Relaxed point defects in LaIr3B2 (P6/mmm)

Each is one defect in a periodic cell, named by the atoms that it adds and removes. Nearby atoms may have rearranged, and its site needn't be the most stable one. Unless it was free, the lattice is the bulk crystal's, which may come from another functional.

One interstitial H atom (B4HIr6La2), relaxed in r2SCAN with the lattice free:
13
Lattice="-2.7499 -4.7755 -0.0001 5.4997 0 0 0 -0.0001 6.5122" pbc="T T T"
Ir 1.335 -2.44 1.598
Ir 4.085 -2.44 1.598
Ir 2.71 -0.052 1.786
B -0.04 -3.185 3.253
B 2.71 -1.694 3.253
La 5.46 -0.052 3.253
Ir 2.71 -0.052 4.721
Ir 1.335 -2.44 4.908
Ir 4.085 -2.44 4.908
B -0.04 -3.117 6.509
B 2.71 -1.762 6.509
H 2.71 -0.052 6.509
La 5.46 -0.052 6.509
